Relaxed structures: P212121 Ag2GeO3(001) on Fd-3m Si(110)

2 cells of Ag2GeO3(001) on 3 of Si(110), with [010] along [1-1-2]; the film is strained by +1.1% and −4.0% in the plane and +1.7% along its normal. The learned potential PET-MAD placed the film on the substrate, for up to three pairs of terminations. DFT then relaxed up to 6 Å on each side of the interface, with the rest of the substrate held and the rest of the film rigid, and the same atoms of each slab alone.

The interface (40 Ag, 20 Ge, 6 H, 60 O and 72 Si atoms), relaxed in r2SCAN+rVV10:
198
Lattice="3.8403 5.431 0 -7.6806 5.431 0 0 0 64" pbc="T T F"
H 0.008 2.223 7.071
H -5.749 4.58 7.071
H -1.909 4.58 7.071
H 1.932 4.58 7.071
H -3.832 7.654 7.071
H 0.008 7.654 7.071
Si 0.008 1.355 8.288
Si -5.753 5.451 8.287
Si -1.913 5.451 8.287
Si 1.927 5.451 8.287
Si -3.832 6.786 8.288
Si 0.008 6.786 8.288
Si -3.835 2.723 10.187
Si 0.006 2.723 10.187
Si -5.754 4.077 10.186
Si -1.914 4.077 10.186
Si 1.927 4.077 10.186
Si -3.835 8.154 10.187
Si 0.004 1.359 12.1
Si -5.758 5.435 12.101
Si -1.918 5.435 12.101
Si 1.922 5.435 12.101
Si -3.836 6.79 12.1
Si 0.004 6.79 12.1
Si -3.84 2.716 14.014
Si 0 2.716 14.014
Si -5.76 4.073 14.014
Si -1.92 4.073 14.014
Si 1.92 4.073 14.014
Si -3.84 8.146 14.014
Si 0 1.358 15.935
Si -5.76 5.431 15.935
Si -1.92 5.431 15.935
Si 1.92 5.431 15.935
Si -3.84 6.789 15.935
Si 0 6.789 15.935
Si -3.84 2.716 17.855
Si 0 2.716 17.855
Si -5.76 4.073 17.855
Si -1.92 4.073 17.855
Si 1.92 4.073 17.855
Si -3.84 8.146 17.855
Si 0 1.358 19.775
Si -5.76 5.431 19.775
Si -1.92 5.431 19.775
Si 1.92 5.431 19.775
Si -3.84 6.789 19.775
Si 0 6.789 19.775
Si -3.84 2.716 21.695
Si 0 2.716 21.695
Si -5.76 4.073 21.695
Si -1.92 4.073 21.695
Si 1.92 4.073 21.695
Si -3.84 8.146 21.695
Si 0 1.358 23.615
Si -5.76 5.431 23.615
Si -1.92 5.431 23.615
Si 1.92 5.431 23.615
Si -3.84 6.789 23.615
Si 0 6.789 23.615
Si -0.011 2.712 25.537
Si -5.737 4.063 25.519
Si -1.922 4.068 25.524
Si -3.831 8.166 25.531
Si 1.911 4.07 25.565
Si 0.016 8.132 25.552
Si -0.016 1.31 27.418
Si -5.74 5.496 27.364
Si -1.933 5.462 27.422
Si 0.034 6.728 27.478
Si -3.832 6.848 27.473
Si 1.937 5.346 27.562
Si -3.9 2.89 29.223
Si -1.824 3.968 29.234
Si -5.773 4.245 29.301
Si 0.009 2.538 29.38
Si -3.747 8.227 29.406
Si 1.863 3.939 29.52
Ag -1.116 6.194 30.369
O -3.354 7.267 30.735
O 1.718 4.752 30.967
Ag -5.629 5.486 31.316
Ag -2.929 4.022 31.436
Ag -0.278 1.712 31.58
Ge 0.695 4.845 32.412
O 0.539 6.614 32.469
Ge -3.465 7.586 32.48
O -0.801 4.001 32.614
O -3.421 9.335 32.627
O -4.847 6.706 32.98
O -2.076 6.912 33.33
O -4.064 3.772 33.356
O -0.324 1.065 33.655
Ge -0.424 7.522 33.66
O 1.698 4.314 33.78
Ge -4.273 10.233 33.9
Ag -1.978 4.59 34.414
Ag -5.961 7.334 34.646
O 0.03 7.018 35.275
Ag -5.211 4.689 35.429
O -3.622 9.676 35.423
Ag -1.549 1.996 35.537
Ag 0.332 4.885 36.056
Ag -3.486 7.515 36.055
O -3.134 5.301 36.197
O 0.564 2.642 36.289
Ag 2.984 5.134 37.092
Ag -0.856 7.85 37.092
Ge 1.353 2.195 37.78
O -2.335 3.13 37.841
Ge -2.487 4.91 37.78
O -6.175 5.846 37.841
O -0.955 5.658 38.037
O -4.796 8.373 38.037
O 2.116 5.98 38.849
O -1.724 8.695 38.849
Ge -1.499 2.229 39.133
O 0.234 2.671 39.085
Ge -5.34 4.945 39.133
O -3.606 5.387 39.085
Ag 0.113 5.137 39.817
Ag -3.727 7.852 39.817
O -2.096 2.72 40.703
O -5.936 5.436 40.703
Ag 3.365 5.006 40.87
Ag -0.475 7.722 40.87
Ag -2.263 4.913 41.379
Ag -6.103 7.628 41.379
O 1.261 4.449 41.547
O -2.579 7.165 41.547
Ag -1.063 1.877 42.434
Ag -4.904 4.592 42.434
Ge 0.573 4.816 43.113
Ge -3.268 7.532 43.113
O 0.421 6.596 43.177
O -3.419 9.311 43.177
O -0.961 4.073 43.372
O -4.802 6.789 43.372
O -0.194 1.029 44.19
O -4.034 3.744 44.19
O 1.691 4.338 44.418
O -2.149 7.053 44.418
Ge -0.416 7.494 44.47
Ge -4.256 10.209 44.47
Ag -2.031 4.59 45.151
Ag -5.872 7.306 45.151
O 0.18 7 46.04
O -3.66 9.716 46.04
Ag -1.442 2.006 46.2
Ag -5.283 4.722 46.2
Ag 0.341 4.808 46.716
Ag -3.5 7.524 46.716
O 0.665 2.558 46.884
O -3.175 5.274 46.884
Ag 2.984 5.134 47.764
Ag -0.856 7.85 47.764
Ge 1.353 2.195 48.451
O -2.335 3.13 48.512
Ge -2.487 4.91 48.451
O -6.175 5.846 48.512
O -0.955 5.658 48.708
O -4.796 8.373 48.708
O 2.116 5.98 49.52
O -1.724 8.695 49.52
Ge -1.499 2.229 49.804
O 0.234 2.671 49.756
Ge -5.34 4.945 49.804
O -3.606 5.387 49.756
Ag 0.113 5.137 50.488
Ag -3.727 7.852 50.488
O -2.096 2.72 51.374
O -5.936 5.436 51.374
Ag 3.378 4.986 51.608
Ag -0.462 7.701 51.608
Ag -2.26 4.94 52.054
Ag -6.1 7.655 52.054
O 1.269 4.494 52.26
O -2.571 7.21 52.26
Ag -1.096 1.866 53.084
Ag -4.936 4.581 53.084
Ge 0.548 4.826 53.827
Ge -3.292 7.541 53.827
O -0.98 4.064 53.996
O 0.375 6.596 53.979
O -4.821 6.779 53.996
O -3.466 9.311 53.979
O -0.324 1.004 54.891
O -4.164 3.719 54.891
O 1.629 4.269 55.143
O -2.212 6.984 55.143
Ge -0.488 7.447 55.317
Ge -4.328 10.163 55.317
Ag -2.294 4.669 55.705
Ag -6.134 7.385 55.705
Ag -1.662 1.877 56.392
Ag -5.502 4.593 56.392
O 0.116 7.17 56.89
O -3.724 9.885 56.89

The strained slab of P212121 Ag2GeO3(001) alone (40 Ag, 20 Ge and 60 O atoms), relaxed in r2SCAN+rVV10:
120
Lattice="3.8403 5.431 0 -7.6806 5.431 0 0 0 40.32" pbc="T T F"
O 1 4.109 7.195
O -2.851 6.825 7.193
Ag 1.243 2.04 7.791
Ag -2.58 4.762 7.788
Ag -1.542 2.161 8.23
Ag -5.371 4.875 8.223
Ge 0.543 4.75 8.701
O 0.334 6.533 8.706
Ge -3.302 7.466 8.7
O -3.5 9.25 8.707
O -0.939 4.053 9.307
O -4.784 6.771 9.308
O -0.106 1.02 9.625
O -3.95 3.735 9.63
Ge -0.414 7.514 10.008
Ge -4.25 10.231 10.006
O 1.693 4.444 10.057
O -2.15 7.155 10.055
Ag -2.102 4.675 10.943
Ag -5.943 7.393 10.945
O 0.2 7.063 11.592
O -3.639 9.782 11.591
Ag -1.441 1.995 11.795
Ag -5.279 4.711 11.792
Ag 0.371 4.903 12.333
Ag -3.468 7.62 12.333
O 0.576 2.641 12.598
O -3.262 5.357 12.597
Ag 2.992 5.13 13.404
Ag -0.848 7.846 13.404
Ge 1.361 2.19 14.092
Ge -2.48 4.906 14.092
O -2.327 3.126 14.153
O -6.167 5.841 14.153
O -0.947 5.653 14.348
O -4.788 8.369 14.348
O 2.124 5.975 15.161
O -1.716 8.691 15.161
Ge -1.491 2.225 15.445
O 0.242 2.667 15.396
Ge -5.332 4.94 15.445
O -3.598 5.383 15.396
Ag 0.121 5.132 16.128
Ag -3.72 7.848 16.128
O -2.088 2.716 17.015
O -5.928 5.431 17.015
Ag 3.373 5.002 17.182
Ag -0.467 7.717 17.182
Ag -2.255 4.908 17.69
Ag -6.095 7.624 17.69
O 1.269 4.445 17.858
O -2.571 7.16 17.858
Ag -1.055 1.872 18.745
Ag -4.896 4.588 18.745
Ge 0.581 4.812 19.425
Ge -3.26 7.527 19.425
O 0.429 6.591 19.489
O -3.411 9.307 19.489
O -0.953 4.069 19.684
O -4.794 6.784 19.684
O -0.186 1.025 20.502
O -4.026 3.74 20.502
O 1.699 4.333 20.73
O -2.142 7.049 20.73
Ge -0.408 7.489 20.782
Ge -4.248 10.205 20.782
Ag -2.024 4.586 21.462
Ag -5.864 7.301 21.462
O 0.188 6.996 22.352
O -3.652 9.711 22.352
Ag -1.434 2.002 22.512
Ag -5.275 4.717 22.512
Ag 0.348 4.804 23.028
Ag -3.492 7.519 23.028
O 0.673 2.554 23.195
O -3.167 5.269 23.195
Ag 2.992 5.13 24.075
Ag -0.848 7.846 24.075
Ge 1.361 2.19 24.763
O -2.327 3.126 24.824
Ge -2.48 4.906 24.763
O -6.167 5.841 24.824
O -0.947 5.653 25.02
O -4.788 8.369 25.02
O 2.124 5.975 25.832
O -1.716 8.691 25.832
Ge -1.491 2.225 26.116
O 0.242 2.667 26.067
Ge -5.332 4.94 26.116
O -3.598 5.383 26.067
Ag 0.121 5.132 26.799
Ag -3.72 7.848 26.799
O -2.088 2.716 27.686
O -5.928 5.431 27.686
Ag 3.386 4.981 27.92
Ag -0.454 7.697 27.92
Ag -2.252 4.935 28.366
Ag -6.092 7.651 28.366
O 1.277 4.49 28.572
O -2.564 7.205 28.572
Ag -1.088 1.861 29.395
Ag -4.929 4.577 29.395
Ge 0.556 4.822 30.139
Ge -3.284 7.537 30.139
O -0.972 4.059 30.308
O 0.382 6.591 30.291
O -4.813 6.775 30.308
O -3.458 9.307 30.291
O -0.316 0.999 31.202
O -4.156 3.715 31.202
O 1.637 4.265 31.454
O -2.204 6.98 31.454
Ge -0.48 7.443 31.629
Ge -4.32 10.158 31.629
Ag -2.286 4.665 32.017
Ag -6.126 7.38 32.017
Ag -1.654 1.873 32.704
Ag -5.495 4.588 32.704
O 0.124 7.165 33.202
O -3.716 9.881 33.202
